Relaxed structures: R-3m Bi2Te3(0001) on P63/mmc MoS2(0001)

4 cells of Bi2Te3(0001) on 7 of MoS2(0001), with [11-20] along [5-4-10]; the film is strained by −4.4% and −4.4% in the plane and +4.9% along its normal. The learned potential PET-MAD placed the film on the substrate, for up to three pairs of terminations. DFT then relaxed up to 6 Å on each side of the interface, with the rest of the substrate held and the rest of the film rigid, and the same atoms of each slab alone.

The interface (24 Bi, 28 Mo, 56 S and 36 Te atoms), relaxed in r2SCAN+rVV10:
144
Lattice="-1.5874 8.2483 0 -6.3495 -5.4989 0 0 0 69.12" pbc="T T F"
S -6.351 -1.832 7.045
S -3.176 -1.832 7.045
S -4.763 0.918 7.045
S -1.589 0.918 7.045
S -6.351 3.667 7.045
S -3.176 3.667 7.045
S -1.589 6.417 7.045
Mo -6.352 -3.666 8.6
Mo -4.764 -0.916 8.6
Mo -1.59 -0.916 8.6
Mo -6.352 1.833 8.6
Mo -3.177 1.833 8.6
Mo -4.764 4.583 8.6
Mo -1.59 4.583 8.6
S -6.352 -1.831 10.156
S -3.177 -1.831 10.156
S -4.764 0.918 10.156
S -1.589 0.918 10.156
S -6.352 3.668 10.156
S -3.177 3.668 10.156
S -1.589 6.417 10.156
S -6.349 -3.666 13.206
S -4.762 -0.916 13.206
S -1.587 -0.916 13.206
S -6.349 1.833 13.206
S -3.175 1.833 13.206
S -4.762 4.582 13.206
S -1.587 4.582 13.206
Mo -6.349 -1.833 14.761
Mo -3.175 -1.833 14.761
Mo -4.762 0.916 14.761
Mo -1.587 0.916 14.761
Mo -6.349 3.666 14.761
Mo -3.175 3.666 14.761
Mo -1.587 6.415 14.761
S -6.349 -3.666 16.317
S -4.762 -0.916 16.317
S -1.587 -0.916 16.317
S -6.349 1.833 16.317
S -3.175 1.833 16.317
S -4.762 4.582 16.317
S -1.587 4.582 16.317
S -6.349 -1.833 19.407
S -3.175 -1.833 19.407
S -4.762 0.916 19.407
S -1.587 0.916 19.407
S -6.349 3.666 19.407
S -3.175 3.666 19.407
S -1.587 6.415 19.407
Mo -6.349 -3.666 20.963
Mo -4.762 -0.916 20.963
Mo -1.587 -0.916 20.963
Mo -6.349 1.833 20.963
Mo -3.175 1.833 20.963
Mo -4.762 4.582 20.963
Mo -1.587 4.582 20.963
S -6.349 -1.833 22.518
S -3.175 -1.833 22.518
S -4.762 0.916 22.518
S -1.587 0.916 22.518
S -6.349 3.666 22.518
S -3.175 3.666 22.518
S -1.587 6.415 22.518
S -6.346 -3.664 25.572
S -4.759 -0.915 25.572
S -1.578 -0.913 25.573
S -6.34 1.83 25.572
S -3.166 1.831 25.571
S -4.755 4.584 25.561
S -1.576 4.588 25.572
Mo -6.344 -1.834 27.13
Mo -3.17 -1.832 27.119
Mo -4.753 0.916 27.129
Mo -1.58 0.917 27.13
Mo -6.342 3.664 27.118
Mo -3.166 3.669 27.117
Mo -1.579 6.418 27.13
S -6.337 -3.671 28.684
S -4.756 -0.921 28.685
S -1.587 -0.917 28.685
S -6.335 1.836 28.683
S -3.165 1.843 28.682
S -4.756 4.583 28.657
S -1.585 4.588 28.684
Te -3.888 0.495 32.117
Te -0.713 3.239 32.114
Te -1.518 7.37 32.115
Te -4.679 4.62 32.15
Bi -5.479 -4.082 33.929
Bi -2.299 -1.326 33.934
Bi -6.271 0.043 33.907
Bi -3.088 2.788 33.93
Te -4.686 -1.79 36.047
Te -5.475 2.331 36.046
Te -2.3 5.083 36.047
Te -1.505 0.959 36.057
Bi -3.885 0.51 38.179
Bi -0.71 3.26 38.179
Bi -4.678 4.634 38.179
Bi -1.504 7.384 38.179
Te -5.473 -4.074 39.991
Te -2.299 -1.325 39.991
Te -6.267 0.05 39.991
Te -3.092 2.799 39.991
Te -4.678 -1.778 43.156
Te -1.503 0.971 43.156
Te -5.471 2.346 43.156
Te -2.297 5.095 43.156
Bi -3.883 0.513 44.966
Bi -0.708 3.262 44.966
Bi -4.677 4.637 44.966
Bi -1.502 7.386 44.966
Te -5.471 -4.072 47.097
Te -2.297 -1.322 47.097
Te -6.265 0.052 47.097
Te -3.09 2.802 47.097
Bi -4.678 -1.781 49.226
Bi -1.504 0.968 49.226
Bi -5.472 2.343 49.226
Bi -2.297 5.093 49.226
Te -3.886 0.508 51.038
Te -0.711 3.257 51.038
Te -4.68 4.632 51.038
Te -1.505 7.382 51.038
Te -5.471 -4.07 54.204
Te -2.297 -1.32 54.204
Te -6.265 0.054 54.204
Te -3.09 2.804 54.204
Bi -4.677 -1.778 56.013
Bi -1.502 0.971 56.013
Bi -5.47 2.346 56.013
Bi -2.296 5.095 56.013
Te -3.88 0.514 58.14
Te -0.705 3.264 58.14
Te -4.674 4.638 58.14
Te -1.499 7.388 58.14
Bi -5.465 -4.068 60.285
Bi -2.29 -1.319 60.285
Bi -6.259 0.056 60.285
Bi -3.084 2.805 60.285
Te -4.672 -1.779 62.089
Te -1.497 0.971 62.089
Te -5.465 2.345 62.089
Te -2.291 5.095 62.089

The strained slab of R-3m Bi2Te3(0001) alone (24 Bi and 36 Te atoms), relaxed in r2SCAN+rVV10:
60
Lattice="-1.5874 8.2483 0 -6.3495 -5.4989 0 0 0 43.2" pbc="T T F"
Te -3.889 0.5 6.607
Te -0.714 3.25 6.607
Te -4.683 4.625 6.607
Te -1.508 7.374 6.607
Bi -5.474 -4.084 8.411
Bi -2.299 -1.334 8.411
Bi -6.268 0.041 8.411
Bi -3.093 2.79 8.411
Te -4.683 -1.792 10.557
Te -1.508 0.957 10.557
Te -5.477 2.332 10.557
Te -2.302 5.081 10.557
Bi -3.888 0.499 12.683
Bi -0.713 3.249 12.683
Bi -4.682 4.623 12.683
Bi -1.507 7.373 12.683
Te -5.476 -4.085 14.495
Te -2.302 -1.336 14.495
Te -6.27 0.039 14.495
Te -3.095 2.788 14.495
Te -4.681 -1.789 17.66
Te -1.506 0.96 17.66
Te -5.475 2.335 17.66
Te -2.3 5.084 17.66
Bi -3.886 0.502 19.47
Bi -0.711 3.251 19.47
Bi -4.68 4.626 19.47
Bi -1.505 7.375 19.47
Te -5.475 -4.082 21.601
Te -2.3 -1.333 21.601
Te -6.268 0.042 21.601
Te -3.094 2.791 21.601
Bi -4.682 -1.792 23.73
Bi -1.507 0.958 23.73
Bi -5.475 2.332 23.73
Bi -2.301 5.082 23.73
Te -3.889 0.497 25.542
Te -0.714 3.247 25.542
Te -4.683 4.621 25.542
Te -1.508 7.371 25.542
Te -5.475 -4.08 28.708
Te -2.3 -1.331 28.708
Te -6.268 0.044 28.708
Te -3.094 2.793 28.708
Bi -4.68 -1.789 30.517
Bi -1.505 0.96 30.517
Bi -5.474 2.335 30.517
Bi -2.299 5.084 30.517
Te -3.883 0.503 32.644
Te -0.709 3.253 32.644
Te -4.677 4.627 32.644
Te -1.502 7.377 32.644
Bi -5.468 -4.079 34.789
Bi -2.293 -1.33 34.789
Bi -6.262 0.045 34.789
Bi -3.087 2.795 34.789
Te -4.675 -1.79 36.593
Te -1.5 0.96 36.593
Te -5.468 2.335 36.593
Te -2.294 5.084 36.593
